Relaxed crystal structures

GaAl2MoTe6 (P2/c), relaxed in r2SCAN+rVV10:
{"group": "P2/c", "cell": {"a": 20.295, "b": 3.939, "c": 6.812, "beta": 96.43}, "sites": [["Ga", "2e", 0, 0.2487, 0.25], ["Al", "4g", 0.1827, 0.2476, 0.3097], ["Mo", "2f", 0.5, 0.7083, 0.25], ["Te", "4g", 0.0888, 0.2498, 0.9464], ["Te", "4g", 0.2523, 0.2528, 0.6665], ["Te", "4g", 0.4186, 0.2246, 0.0531]]}

GaAl2MoTe6 (C2), relaxed in r2SCAN+rVV10:
{"group": "C2", "cell": {"a": 7.072, "b": 12.41, "c": 28.736, "beta": 93.27}, "sites": [["Mo", "2a", 0, 0, 0], ["Mo", "2a", 0, 0.4999, 0], ["Mo", "4c", 0.2497, 0.25, 0.0006], ["Te", "4c", 0.0128, 0.1658, 0.0624], ["Te", "4c", 0.016, 0.666, 0.0622], ["Te", "4c", 0.2646, 0.4169, 0.0625], ["Te", "4c", 0.7645, 0.4158, 0.0621], ["Te", "4c", 0.1688, 0.4069, 0.3168], ["Te", "4c", 0.1631, 0.0976, 0.3168], ["Te", "4c", 0.1572, 0.7516, 0.3448], ["Te", "4c", 0.7845, 0.404, 0.204], ["Te", "4c", 0.7838, 0.0976, 0.2018], ["Te", "4c", 0.812, 0.7507, 0.1815], ["Al", "4c", 0.2953, 0.9046, 0.2976], ["Al", "4c", 0.2903, 0.6004, 0.2957], ["Al", "4c", 0.6573, 0.9048, 0.2239], ["Al", "4c", 0.655, 0.5973, 0.2237], ["Te", "2b", 0, 0.1737, 0.5], ["Te", "2b", 0, 0.8509, 0.5], ["Te", "4c", 0.476, 0.0151, 0.4312], ["Ga", "4c", 0.2509, 0.0138, 0.5018], ["Ga", "4c", 0.2875, 0.233, 0.421]]}

GaAl2MoTe6 (C2), relaxed in r2SCAN+rVV10:
{"group": "C2", "cell": {"a": 6.851, "b": 12.086, "c": 31.671, "beta": 90.16}, "sites": [["Mo", "2a", 0, 0, 0], ["Mo", "2a", 0, 0.5002, 0], ["Mo", "4c", 0.25, 0.2515, 0.0005], ["Te", "4c", -0.0015, 0.1665, 0.0573], ["Te", "4c", 0.003, 0.6666, 0.0574], ["Te", "4c", 0.2507, 0.4175, 0.058], ["Te", "4c", 0.7508, 0.4165, 0.0579], ["Te", "4c", 0.2536, 0.8828, 0.2241], ["Te", "4c", 0.7214, 0.0482, 0.2207], ["Te", "4c", 0.7267, 0.7234, 0.2911], ["Te", "4c", 0.7468, 0.7186, 0.1636], ["Al", "4c", 0.4958, 0.7065, 0.2232], ["Al", "4c", -0.0187, 0.7218, 0.2272], ["Ga", "4c", 0.5445, 0.9239, 0.2814], ["Te", "4c", 0.2555, 0.0454, 0.4107], ["Te", "4c", 0.7214, 0.8826, 0.4147], ["Te", "4c", 0.7259, 0.2069, 0.3457], ["Te", "4c", 0.7493, 0.2082, 0.4724], ["Al", "4c", 0.4936, 0.2226, 0.4132], ["Al", "4c", -0.0151, 0.2076, 0.4089], ["Ga", "4c", 0.5445, 0.0054, 0.3531]]}

GaAl2MoTe6 (C2/m), relaxed in r2SCAN+rVV10:
{"group": "C2/m", "cell": {"a": 7.099, "b": 12.36, "c": 13.96, "beta": 89.91}, "sites": [["Mo", "4g", 0, 0.3294, 0], ["Te", "4i", 0.316, 0, 0.0973], ["Te", "8j", 0.3391, 0.3407, 0.105], ["Ga", "4i", 0.3421, 0, 0.2798], ["Al", "8j", 0.3298, 0.3297, 0.287], ["Te", "4i", 0.6691, 0, 0.3727], ["Te", "8j", 0.6663, 0.3369, 0.3724]]}

GaAl2MoTe6 (P1), relaxed in r2SCAN+rVV10:
{"group": "P1", "cell": {"a": 7.185, "b": 7.216, "c": 54.286, "alpha": 92.13, "beta": 87.74, "gamma": 119.86}, "sites": [["Mo", "1a", 0, 0, 0], ["Mo", "1a", 0.5007, 0.0004, -0.0003], ["Mo", "1a", 0, 0.5006, 0], ["Mo", "1a", 0.5005, 0.5006, 0], ["Te", "1a", 0.1597, 0.3388, 0.0327], ["Te", "1a", 0.6594, 0.3382, 0.0326], ["Te", "1a", 0.1608, 0.8395, 0.0326], ["Te", "1a", 0.6595, 0.8394, 0.0326], ["Te", "1a", 0.1735, 0.3278, 0.9675], ["Te", "1a", 0.6743, 0.3291, 0.9672], ["Te", "1a", 0.1725, 0.8268, 0.9673], ["Te", "1a", 0.6742, 0.8266, 0.9672], ["Mo", "1a", 0.1402, 0.3553, 0.1295], ["Mo", "1a", 0.641, 0.3582, 0.1295], ["Mo", "1a", 0.1397, 0.8565, 0.1295], ["Mo", "1a", 0.638, 0.8561, 0.1295], ["Te", "1a", -0.0211, 0.0168, 0.0968], ["Te", "1a", 0.4803, 0.0192, 0.0968], ["Te", "1a", -0.0188, 0.5178, 0.0968], ["Te", "1a", 0.4802, 0.5179, 0.0968], ["Te", "1a", -0.0359, 0.0269, 0.1621], ["Te", "1a", 0.4664, 0.0317, 0.1621], ["Te", "1a", -0.0312, 0.5294, 0.1621], ["Te", "1a", 0.4663, 0.5293, 0.1623], ["Te", "1a", 0.4486, -0.1298, 0.2325], ["Te", "1a", 0.1183, 0.2093, 0.2325], ["Te", "1a", 0.7793, 0.539, 0.2325], ["Ga", "1a", 0.1094, -0.1229, 0.257], ["Ga", "1a", 0.4439, 0.5436, 0.2542], ["Ga", "1a", 0.7771, 0.2096, 0.2533], ["Ga", "1a", 0.1006, -0.1152, 0.3009], ["Te", "1a", 0.4346, 0.5519, 0.3021], ["Te", "1a", 0.7678, 0.2181, 0.3015], ["Ga", "1a", 0.8002, -0.1108, 0.3202], ["Ga", "1a", 0.0953, 0.5904, 0.3199], ["Ga", "1a", 0.3939, 0.1849, 0.3199], ["Te", "1a", 0.7266, -0.1027, 0.3665], ["Te", "1a", 0.0822, 0.5387, 0.3662], ["Te", "1a", 0.4407, 0.2525, 0.3662], ["Ga", "1a", 0.0824, -0.1029, 0.3721], ["Te", "1a", 0.3779, -0.0809, 0.4984], ["Te", "1a", 0.7477, 0.5979, 0.4904], ["Te", "1a", 1.0676, 0.2376, 0.4904], ["Al", "1a", 0.705, 0.2203, 0.4771], ["Al", "1a", 0.4002, 0.6106, 0.4771], ["Al", "1a", 0.7815, 0.591, 0.4413], ["Al", "1a", 1.0996, 0.2272, 0.4413], ["Te", "1a", 0.1294, -0.094, 0.4237], ["Te", "1a", 0.7469, 0.2203, 0.4276], ["Te", "1a", 0.4333, 0.593, 0.4275], ["Te", "1a", 1.0852, -0.0575, 0.633], ["Te", "1a", 0.4576, 0.6244, 0.6249], ["Te", "1a", 0.7743, 0.2579, 0.6249], ["Al", "1a", 0.4133, 0.2461, 0.6121], ["Al", "1a", 1.106, 0.6317, 0.6121], ["Al", "1a", 0.5007, 0.6253, 0.5756], ["Al", "1a", 0.808, 0.2398, 0.5756], ["Te", "1a", 0.8285, -0.0711, 0.5546], ["Te", "1a", 0.4567, 0.2472, 0.5628], ["Te", "1a", 0.1398, 0.6134, 0.5628], ["Te", "1a", 0.7911, -0.0338, 0.7678], ["Te", "1a", 0.1632, 0.6478, 0.7596], ["Te", "1a", 0.4799, 0.2815, 0.7597], ["Al", "1a", 1.1188, 0.2696, 0.7468], ["Al", "1a", 0.8117, 0.6553, 0.7469], ["Al", "1a", 0.2064, 0.6487, 0.7104], ["Al", "1a", 0.5137, 0.2633, 0.7104], ["Te", "1a", 0.5342, -0.0476, 0.6895], ["Te", "1a", 0.1623, 0.2707, 0.6976], ["Te", "1a", 0.8454, 0.6369, 0.6976], ["Te", "1a", 0.5034, -0.0116, 0.9031], ["Te", "1a", 0.8737, 0.6712, 0.8948], ["Te", "1a", 0.1897, 0.3006, 0.8941], ["Al", "1a", 0.8297, 0.293, 0.8819], ["Al", "1a", 0.5212, 0.6762, 0.8819], ["Al", "1a", 0.9155, 0.6735, 0.8455], ["Al", "1a", 0.2215, 0.2864, 0.8449], ["Te", "1a", 0.2419, -0.0248, 0.824], ["Te", "1a", 0.8695, 0.2949, 0.8326], ["Te", "1a", 0.5542, 0.6613, 0.8326]]}

GaAl2MoTe6 (P1), relaxed in r2SCAN+rVV10:
{"group": "P1", "cell": {"a": 7.052, "b": 7.117, "c": 57.584, "alpha": 91.12, "beta": 87.78, "gamma": 119.7}, "sites": [["Mo", "1a", 0, 0, 0], ["Mo", "1a", 0.5003, 0.0001, 0], ["Mo", "1a", 0, 0.4997, 0], ["Mo", "1a", 0.5007, 0.5, -0.0003], ["Te", "1a", 0.1575, 0.333, 0.031], ["Te", "1a", 0.6564, 0.3329, 0.0311], ["Te", "1a", 0.1565, 0.8324, 0.0311], ["Te", "1a", 0.6562, 0.8317, 0.0311], ["Te", "1a", 0.1752, 0.3316, 0.9688], ["Te", "1a", 0.6769, 0.3313, 0.9687], ["Te", "1a", 0.1762, 0.8325, 0.9689], ["Te", "1a", 0.6769, 0.8339, 0.9687], ["Mo", "1a", 0.1267, 0.3328, 0.123], ["Mo", "1a", 0.6287, 0.3354, 0.123], ["Mo", "1a", 0.1293, 0.8334, 0.123], ["Mo", "1a", 0.6282, 0.8338, 0.123], ["Te", "1a", -0.0281, 0.0004, 0.0919], ["Te", "1a", 0.4728, 0.0024, 0.0919], ["Te", "1a", -0.0282, 0.5012, 0.0919], ["Te", "1a", 0.4708, 0.5012, 0.0919], ["Te", "1a", -0.0478, -0.0007, 0.1541], ["Te", "1a", 0.4542, 0.0036, 0.1541], ["Te", "1a", -0.0478, 0.5015, 0.1543], ["Te", "1a", 0.4501, 0.5014, 0.1541], ["Te", "1a", 0.6066, 0.5022, 0.221], ["Te", "1a", 0.9362, 0.1734, 0.2211], ["Te", "1a", 0.265, 0.8319, 0.2211], ["Ga", "1a", 0.9298, 0.5025, 0.2436], ["Ga", "1a", 0.5971, 0.8357, 0.2423], ["Ga", "1a", 0.2639, 0.1695, 0.2424], ["Ga", "1a", 0.9162, 0.5027, 0.2858], ["Ga", "1a", 0.5837, 0.8348, 0.2845], ["Ga", "1a", 0.2516, 0.1706, 0.2845], ["Te", "1a", 0.5721, 0.5029, 0.3068], ["Te", "1a", 0.9086, 0.1648, 0.3065], ["Te", "1a", 0.2467, 0.8405, 0.3065], ["Te", "1a", 0.1926, 0.503, 0.4416], ["Te", "1a", 0.5686, 0.1917, 0.4298], ["Te", "1a", 0.8806, 0.815, 0.4296], ["Al", "1a", 0.5128, 0.8068, 0.4189], ["Al", "1a", 0.2095, 0.1999, 0.4188], ["Al", "1a", 0.602, 0.195, 0.3835], ["Al", "1a", 0.9105, 0.8119, 0.3834], ["Te", "1a", 0.9301, 0.503, 0.3626], ["Te", "1a", 0.5473, 0.8104, 0.3722], ["Te", "1a", 0.2408, 0.1965, 0.3722], ["Te", "1a", 0.2956, 0.8386, 0.5194], ["Te", "1a", 0.9298, 0.19, 0.5184], ["Te", "1a", 0.6018, 0.5436, 0.5566], ["Te", "1a", 0.6322, 0.5161, 0.4875], ["Al", "1a", 0.3597, 0.495, 0.5197], ["Al", "1a", 0.8634, 0.5306, 0.5219], ["Ga", "1a", 0.6166, 0.9342, 0.5509], ["Te", "1a", 0.4395, 0.1912, 0.6222], ["Te", "1a", 0.7215, 0.8395, 0.623], ["Te", "1a", 1.0645, 0.4854, 0.585], ["Te", "1a", 1.0811, 0.517, 0.654], ["Al", "1a", 0.8481, 0.5349, 0.6218], ["Al", "1a", 0.3172, 0.4992, 0.6196], ["Ga", "1a", 0.6844, 0.0957, 0.5906], ["Te", "1a", 0.7734, 0.5056, 0.7797], ["Te", "1a", 1.1548, 0.1981, 0.7694], ["Te", "1a", 0.4629, 0.8136, 0.7693], ["Al", "1a", 1.0991, 0.8126, 0.7584], ["Al", "1a", 0.7923, 0.1991, 0.7583], ["Al", "1a", 0.1889, 0.2009, 0.7228], ["Al", "1a", 0.4936, 0.8101, 0.7227], ["Te", "1a", 0.5092, 0.505, 0.7002], ["Te", "1a", 1.1323, 0.8155, 0.7121], ["Te", "1a", 0.8225, 0.1952, 0.7119], ["Te", "1a", 0.5118, 0.5055, 0.9085], ["Te", "1a", 0.8912, 0.1947, 0.8996], ["Te", "1a", 0.202, 0.8141, 0.899], ["Al", "1a", 0.84, 0.8126, 0.8876], ["Al", "1a", 0.5326, 0.198, 0.8876], ["Al", "1a", 0.9328, 0.2023, 0.8531], ["Al", "1a", 0.2371, 0.8116, 0.8527], ["Te", "1a", 0.2579, 0.5058, 0.8314], ["Te", "1a", 0.8792, 0.8193, 0.8412], ["Te", "1a", 0.5684, 0.1952, 0.8413]]}

GaAl2MoTe6 (P-42m), relaxed in r2SCAN+rVV10:
{"group": "P-42m", "cell": {"a": 11.561, "c": 17.299}, "sites": [["Mo", "4n", 0.0909, 0.0909, 0.0615], ["Te", "4n", 0.1316, 0.1316, 0.9128], ["Te", "8o", 0.3606, 0.1343, 0.0703], ["Te", "4n", 0.1263, 0.1263, 0.2316], ["Te", "4n", 0.3669, 0.3669, 0.9173], ["Te", "8o", 0.6341, 0.1288, 0.239], ["Mo", "4n", 0.4111, 0.4111, 0.441], ["Te", "4n", 0.3675, 0.3675, 0.5892], ["Te", "8o", 0.1464, 0.3782, 0.4203], ["Te", "4n", 0.374, 0.374, 0.2757], ["Te", "4n", 0.1376, 0.1376, 0.581], ["Al", "8o", 0.4773, 0.2609, 0.1709], ["Al", "8o", 0.0169, 0.2515, 0.3309], ["Ga", "4m", 0, 0.5, 0.1502], ["Ga", "2f", 0.5, 0, 0.5], ["Ga", "1d", 0.5, 0.5, 0], ["Ga", "1c", 0, 0, 0.5]]}

GaAl2MoTe6 (C2), relaxed in r2SCAN+rVV10:
{"group": "C2", "cell": {"a": 7.18, "b": 12.15, "c": 28.685, "beta": 100.78}, "sites": [["Mo", "2a", 0, 0.0425, 0], ["Mo", "2a", 0, 0.54, 0], ["Mo", "4c", 0.2514, 0.2923, 0], ["Te", "4c", 0.0481, 0.2108, 0.0633], ["Te", "4c", 0.0478, 0.7077, 0.0634], ["Te", "4c", 0.2985, 0.4594, 0.0638], ["Te", "4c", 0.7957, 0.4594, 0.0638], ["Te", "4c", 0.2791, -0.0394, 0.4161], ["Te", "4c", 0.2778, 0.3089, 0.4421], ["Te", "4c", 0.2778, 0.6123, 0.4421], ["Al", "4c", 0.1559, 0.1141, 0.463], ["Al", "4c", 0.1559, 0.8071, 0.463], ["Te", "4c", 0.9064, 0.263, 0.3176], ["Te", "4c", 0.9063, 0.6588, 0.3178], ["Ga", "4c", 0.0463, 0.0677, 0.2867], ["Ga", "4c", 0.0463, 0.8539, 0.2867], ["Al", "4c", 0.4107, 0.1263, 0.2269], ["Al", "4c", 0.4105, 0.7955, 0.2267], ["Te", "4c", 0.5962, -0.039, 0.204], ["Te", "4c", 0.5415, 0.3068, 0.1925], ["Te", "4c", 0.5419, 0.6149, 0.1926]]}

GaAl2MoTe6 (P1), relaxed in r2SCAN+rVV10:
{"group": "P1", "cell": {"a": 7.144, "b": 7.144, "c": 54.945, "alpha": 88.29, "beta": 90.1, "gamma": 119.9}, "sites": [["Mo", "1a", 0, 0, 0], ["Mo", "1a", 0.5011, 0.0008, 0], ["Mo", "1a", -0.0001, 0.502, 0], ["Mo", "1a", 0.4987, 0.4986, 0], ["Te", "1a", 0.1612, 0.3238, 0.0325], ["Te", "1a", 0.6625, 0.3241, 0.0325], ["Te", "1a", 0.1634, 0.8252, 0.0325], ["Te", "1a", 0.6622, 0.8229, 0.0325], ["Te", "1a", 0.1688, 0.3432, 0.9676], ["Te", "1a", 0.6715, 0.3436, 0.9675], ["Te", "1a", 0.1732, 0.8452, 0.9675], ["Te", "1a", 0.6705, 0.8408, 0.9676], ["Mo", "1a", 0.1493, 0.2957, 0.1285], ["Mo", "1a", 0.6505, 0.2952, 0.1285], ["Mo", "1a", 0.1498, 0.7972, 0.1285], ["Mo", "1a", 0.6478, 0.7945, 0.1285], ["Te", "1a", -0.0142, -0.0281, 0.096], ["Te", "1a", 0.487, -0.028, 0.096], ["Te", "1a", -0.0121, 0.4732, 0.096], ["Te", "1a", 0.487, 0.471, 0.096], ["Te", "1a", -0.0239, -0.0472, 0.1609], ["Te", "1a", 0.4782, -0.0473, 0.1611], ["Te", "1a", -0.0196, 0.4551, 0.1609], ["Te", "1a", 0.4783, 0.4506, 0.1609], ["Te", "1a", 0.4662, 0.6001, 0.2309], ["Te", "1a", 0.795, 0.2587, 0.2309], ["Te", "1a", 0.1364, 0.929, 0.2309], ["Ga", "1a", 0.7965, 0.5894, 0.2529], ["Ga", "1a", 0.4631, 0.9228, 0.2542], ["Ga", "1a", 0.1295, 0.2564, 0.2529], ["Ga", "1a", 0.7906, 0.5756, 0.2972], ["Ga", "1a", 0.4575, 0.91, 0.2985], ["Ga", "1a", 0.1229, 0.2433, 0.2971], ["Te", "1a", 0.454, 0.5655, 0.32], ["Te", "1a", 0.7907, 0.2395, 0.3202], ["Te", "1a", 0.1166, 0.9032, 0.32], ["Te", "1a", 0.1356, 0.5634, 0.4549], ["Te", "1a", 0.4418, 0.1804, 0.4493], ["Te", "1a", 0.7511, 0.8701, 0.4494], ["Al", "1a", 0.733, 0.8631, 0.4006], ["Al", "1a", 0.1113, 0.2254, 0.4362], ["Al", "1a", 0.4273, 0.1688, 0.4005], ["Al", "1a", 0.7953, 0.5432, 0.4362], ["Te", "1a", 0.7842, 0.5361, 0.3877], ["Te", "1a", 0.4129, 0.852, 0.379], ["Te", "1a", 0.0984, 0.222, 0.3877], ["Al", "1a", 0.0686, 0.4861, 0.5054], ["Te", "1a", 0.0333, 0.8172, 0.5146], ["Te", "1a", 0.7357, 0.1151, 0.5135], ["Te", "1a", 0.4354, 0.5174, 0.5143], ["Al", "1a", 0.4007, 0.1464, 0.5228], ["Te", "1a", 0.4561, 0.1896, 0.5733], ["Te", "1a", 0.7614, 0.8023, 0.5787], ["Te", "1a", 0.0702, 0.4942, 0.5788], ["Al", "1a", 1.0365, 0.4582, 0.6276], ["Al", "1a", 0.4288, 0.8409, 0.5918], ["Al", "1a", 0.7325, 0.7624, 0.6275], ["Al", "1a", 0.1099, 0.1583, 0.5918], ["Te", "1a", 0.7123, 0.4348, 0.6496], ["Te", "1a", 0.4003, 0.8088, 0.6403], ["Te", "1a", 0.0851, 0.1243, 0.6403], ["Te", "1a", 0.8089, 0.2099, 0.7143], ["Te", "1a", 0.1854, 0.8987, 0.7041], ["Te", "1a", 0.4982, 0.5205, 0.7143], ["Al", "1a", -0.2144, 0.1809, 0.763], ["Al", "1a", 0.8616, 0.8773, 0.726], ["Al", "1a", 0.1675, 0.5713, 0.726], ["Al", "1a", 0.4771, 0.4893, 0.763], ["Te", "1a", 0.146, 0.539, 0.7746], ["Te", "1a", 0.8372, 0.8479, 0.7746], ["Te", "1a", 0.4696, 0.1695, 0.7861], ["Te", "1a", 0.4765, 0.768, 0.8375], ["Te", "1a", 1.077, 0.1675, 0.8376], ["Ga", "1a", 0.5045, 0.4053, 0.8533], ["Ga", "1a", 0.7165, 1.1927, 0.8533], ["Al", "1a", 1.3636, 0.7158, 0.884], ["Al", "1a", 1.0325, 1.0473, 0.8841], ["Te", "1a", 0.6958, 0.0661, 0.9016], ["Te", "1a", -0.0031, 0.6784, 0.8953], ["Te", "1a", 0.3858, 0.377, 0.9016]]}

GaAl3Te6 (C2/m), no spin, relaxed in r2SCAN+rVV10:
{"group": "C2/m", "cell": {"a": 7.153, "b": 12.38, "c": 13.911, "beta": 89.9}, "sites": [["Al", "4g", 0, 0.3332, 0], ["Te", "4i", 0.319, 0, 0.0993], ["Te", "8j", 0.3351, 0.3363, 0.1027], ["Ga", "4i", 0.3424, 0, 0.2813], ["Al", "8j", 0.3304, 0.3295, 0.285], ["Te", "4i", 0.6709, 0, 0.3716], ["Te", "8j", 0.6654, 0.3364, 0.3718]]}

GaAl2MoTe6 (P1), relaxed in r2SCAN+rVV10:
{"group": "P1", "cell": {"a": 7.096, "b": 7.095, "c": 54.352, "alpha": 90.51, "beta": 90.62, "gamma": 119.61}, "sites": [["Mo", "1a", 0, 0, 0], ["Mo", "1a", 0.501, 0.0007, 0], ["Mo", "1a", -0.0002, 0.5019, 0], ["Mo", "1a", 0.4987, 0.4986, 0], ["Te", "1a", 0.1708, 0.338, 0.0329], ["Te", "1a", 0.6721, 0.3382, 0.033], ["Te", "1a", 0.1729, 0.8392, 0.033], ["Te", "1a", 0.6718, 0.8371, 0.0329], ["Te", "1a", 0.1596, 0.3286, 0.9672], ["Te", "1a", 0.6621, 0.3289, 0.967], ["Te", "1a", 0.1639, 0.8305, 0.967], ["Te", "1a", 0.6613, 0.8263, 0.9672], ["Mo", "1a", 0.1876, 0.3522, 0.1302], ["Mo", "1a", 0.6866, 0.3526, 0.1302], ["Mo", "1a", 0.1851, 0.8516, 0.1302], ["Mo", "1a", 0.6869, 0.854, 0.1302], ["Te", "1a", 0.0145, 0.0148, 0.0972], ["Te", "1a", 0.5135, 0.0147, 0.0973], ["Te", "1a", 0.0147, 0.5139, 0.0973], ["Te", "1a", 0.5153, 0.5158, 0.0973], ["Te", "1a", 0.0246, 0.0243, 0.1633], ["Te", "1a", 0.5226, 0.0243, 0.1631], ["Te", "1a", 0.0247, 0.5223, 0.1631], ["Te", "1a", 0.5267, 0.5264, 0.1631], ["Te", "1a", 0.3634, 0.3656, 0.2341], ["Te", "1a", 0.7017, 0.0344, 0.2342], ["Te", "1a", 0.0329, 0.704, 0.2341], ["Ga", "1a", 0.7035, 0.3722, 0.2567], ["Ga", "1a", 0.37, 0.7051, 0.2568], ["Ga", "1a", 0.0373, 0.0389, 0.2574], ["Ga", "1a", 0.7104, 0.3787, 0.3014], ["Ga", "1a", 0.3769, 0.7116, 0.3015], ["Ga", "1a", 0.0441, 0.0453, 0.302], ["Te", "1a", 0.3812, 0.3821, 0.3246], ["Te", "1a", 0.7121, 0.0477, 0.3245], ["Te", "1a", 0.0466, 0.7134, 0.3245], ["Te", "1a", 0.727, 0.3879, 0.3896], ["Te", "1a", 0.0539, 0.0605, 0.3895], ["Te", "1a", 0.3901, 0.7242, 0.39], ["Al", "1a", 0.0655, 0.3986, 0.4134], ["Al", "1a", 0.7285, 0.7227, 0.4118], ["Al", "1a", 0.3888, 0.0625, 0.4119], ["Te", "1a", 0.0723, 0.406, 0.4607], ["Te", "1a", 0.7695, 0.7809, 0.4583], ["Te", "1a", 0.4454, 0.1033, 0.4583], ["Al", "1a", 0.4467, 0.4582, 0.4824], ["Al", "1a", 0.122, 0.7794, 0.4825], ["Te", "1a", 0.6768, 0.375, 0.5163], ["Te", "1a", 0.04, 0.0085, 0.5166], ["Te", "1a", 0.3609, 0.6979, 0.5149], ["Al", "1a", 0.7307, 0.7038, 0.5475], ["Al", "1a", 0.3749, 0.054, 0.5464], ["Te", "1a", 0.3707, 0.3882, 0.5714], ["Te", "1a", 0.7309, 0.0598, 0.5692], ["Te", "1a", 0.0619, 0.7004, 0.5724], ["Al", "1a", 0.3952, 0.3879, 0.6179], ["Al", "1a", 0.718, 0.0504, 0.6162], ["Al", "1a", 0.0566, 0.7258, 0.619], ["Te", "1a", 0.7274, 0.3853, 0.6405], ["Te", "1a", 0.0568, 0.0649, 0.6403], ["Te", "1a", 0.399, 0.7265, 0.6404], ["Te", "1a", 0.7244, 0.0844, 0.7104], ["Te", "1a", 0.1008, 0.7686, 0.7003], ["Te", "1a", 0.4168, 0.3922, 0.7104], ["Al", "1a", 0.0882, 0.4488, 0.7223], ["Al", "1a", 0.717, 1.0771, 0.7597], ["Al", "1a", -0.2186, 0.7558, 0.7223], ["Al", "1a", 0.4101, 0.3838, 0.7597], ["Te", "1a", 0.0817, 0.4404, 0.7714], ["Te", "1a", 0.7735, 0.7483, 0.7714], ["Te", "1a", 0.408, 0.0747, 0.7836], ["Te", "1a", 0.4233, 0.6929, 0.8354], ["Te", "1a", 1.027, 0.0891, 0.8355], ["Ga", "1a", 0.4592, 0.3379, 0.8514], ["Ga", "1a", 0.6719, 1.1248, 0.8514], ["Al", "1a", 0.9957, 0.9919, 0.8826], ["Al", "1a", 0.3264, 0.6609, 0.8825], ["Te", "1a", 0.6632, 0.0196, 0.9002], ["Te", "1a", -0.0381, 0.6269, 0.8944], ["Te", "1a", 0.3547, 0.3289, 0.9002]]}

GaAl2MoTe6 (Pnma), relaxed in r2SCAN+rVV10:
{"group": "Pnma", "cell": {"a": 11.106, "b": 4.037, "c": 25.321}, "sites": [["Ga", "4c", 0.0869, 0.25, 0.0379], ["Al", "4c", 0.3134, 0.25, 0.1845], ["Al", "4c", 0.3127, 0.25, 0.7863], ["Mo", "4c", 0.0319, 0.25, 0.5434], ["Te", "4c", 0.0146, 0.25, 0.6601], ["Te", "4c", 0.055, 0.25, 0.9335], ["Te", "4c", 0.1378, 0.25, 0.4492], ["Te", "4c", 0.3058, 0.25, 0.0738], ["Te", "4c", 0.3371, 0.25, 0.2967], ["Te", "4c", 0.3575, 0.25, 0.6858]]}

GaAl3Te6 (Pnma), no spin, relaxed in r2SCAN+rVV10:
{"group": "Pnma", "cell": {"a": 11.081, "b": 3.999, "c": 28.289}, "sites": [["Ga", "4c", 0.0791, 0.25, 0.0369], ["Al", "4c", 0.308, 0.25, 0.1959], ["Al", "4c", 0.3381, 0.25, 0.776], ["Al", "4c", 0.0626, 0.25, 0.5424], ["Te", "4c", 0.0307, 0.25, 0.672], ["Te", "4c", 0.0681, 0.25, 0.9417], ["Te", "4c", 0.109, 0.25, 0.4502], ["Te", "4c", 0.2878, 0.25, 0.0765], ["Te", "4c", 0.3101, 0.25, 0.2937], ["Te", "4c", 0.3654, 0.25, 0.6845]]}
